Relaxed structures: P42/mnm MoO2(101) on Cmc21 Zn2PN3(100)

1 cell of MoO2(101) on 1 of Zn2PN3(100), with [010] along [001]; the film is strained by +0.2% and −3.0% in the plane and +1.3% along its normal. The learned potential PET-MAD placed the film on the substrate, for up to three pairs of terminations. DFT then relaxed up to 6 Å on each side of the interface, with the rest of the substrate held and the rest of the film rigid, and the same atoms of each slab alone.

The interface (10 Mo, 24 N, 20 O, 8 P and 16 Zn atoms), relaxed in r2SCAN+rVV10:
78
Lattice="4.9199 0 0 0 5.4378 0 0 0 43.2" pbc="T T F"
N 1.987 1.644 7.071
N 4.447 3.795 7.072
Zn 0.092 1.952 7.158
Zn 2.554 3.486 7.16
N 4.109 0.652 8.441
P 2.394 0.882 8.422
P 4.854 4.558 8.422
N 1.65 4.788 8.442
N 1.997 1.648 9.8
N 4.457 3.79 9.799
Zn 0.005 1.855 10.023
Zn 2.465 3.583 10.023
Zn 2.457 0.866 11.572
Zn 4.915 4.571 11.572
N 4.45 1.066 11.777
N 1.99 4.371 11.777
P 4.857 1.851 13.12
N 1.639 2.075 13.12
N 4.099 3.363 13.12
P 2.397 3.587 13.12
N 4.45 1.066 14.464
N 1.99 4.371 14.464
Zn 2.459 0.866 14.654
Zn 4.919 4.572 14.654
Zn 4.919 1.853 16.241
Zn 2.459 3.584 16.241
N 1.99 1.653 16.431
N 4.45 3.785 16.431
N 4.099 0.644 17.775
P 2.397 0.868 17.775
P 4.857 4.57 17.775
N 1.639 4.794 17.775
N 1.987 1.656 19.121
N 4.447 3.779 19.117
Zn 4.917 1.85 19.326
Zn 2.459 3.585 19.301
Zn 2.455 0.873 20.894
Zn 0.007 4.577 20.875
N 4.446 1.058 21.108
N 1.99 4.381 21.061
P 4.839 1.872 22.449
N 1.624 2.108 22.435
N 4.118 3.381 22.392
P 2.421 3.624 22.42
N 2.109 4.448 23.735
N 4.371 1.117 23.81
Zn 2.412 0.966 23.881
Zn 0.019 4.606 23.89
O 0.477 3.349 25.381
O 1.367 0.655 25.562
Mo 4.696 1.666 25.969
Mo 2.13 4.35 25.985
O 3.059 2.687 26.362
O 3.735 5.418 26.365
O 0.574 1.847 27.746
O 1.269 4.536 27.722
Mo 4.649 0.079 28.456
Mo 2.143 2.793 28.459
O 3.142 1.183 28.974
O 3.638 3.908 28.975
O 0.707 0.547 30.082
O 1.161 3.268 30.085
Mo 2.164 1.666 30.662
Mo 4.624 4.381 30.665
O 3.13 0.027 31.439
O 3.655 2.743 31.434
O 1.2 1.643 32.436
O 0.666 4.361 32.438
Mo 4.685 2.709 33.226
Mo 2.103 5.431 33.225
O 3.574 1.147 33.79
O 3.213 3.868 33.787
O 1.093 0.36 34.958
O 0.771 3.082 34.95
Mo 4.478 1.553 35.414
Mo 2.314 4.273 35.412
O 3.246 2.713 36.169
O 3.539 5.433 36.169

The strained slab of P42/mnm MoO2(101) alone (10 Mo and 20 O atoms), relaxed in r2SCAN+rVV10:
30
Lattice="4.9199 0 0 0 5.4378 0 0 0 24" pbc="T T F"
O 1.012 0.39 6.642
O 0.807 3.109 6.643
Mo 4.662 1.712 7.177
Mo 2.077 4.431 7.178
O 3.104 2.587 7.844
O 3.636 5.306 7.845
O 0.627 1.582 8.922
O 1.19 4.302 8.922
Mo 2.13 2.636 9.689
Mo 4.609 5.354 9.692
O 3.174 1.066 10.258
O 3.564 3.784 10.259
O 0.724 0.362 11.324
O 1.094 3.082 11.321
Mo 2.139 1.52 11.906
Mo 4.599 4.235 11.909
O 3.63 2.598 12.678
O 3.105 5.319 12.682
O 1.175 1.497 13.679
O 0.641 4.216 13.681
Mo 4.66 2.563 14.469
Mo 2.078 5.285 14.469
O 3.549 1.002 15.034
O 3.188 3.722 15.03
O 1.069 0.215 16.202
O 0.746 2.936 16.194
Mo 4.453 1.407 16.658
Mo 2.289 4.127 16.656
O 3.221 2.567 17.412
O 3.514 5.287 17.413
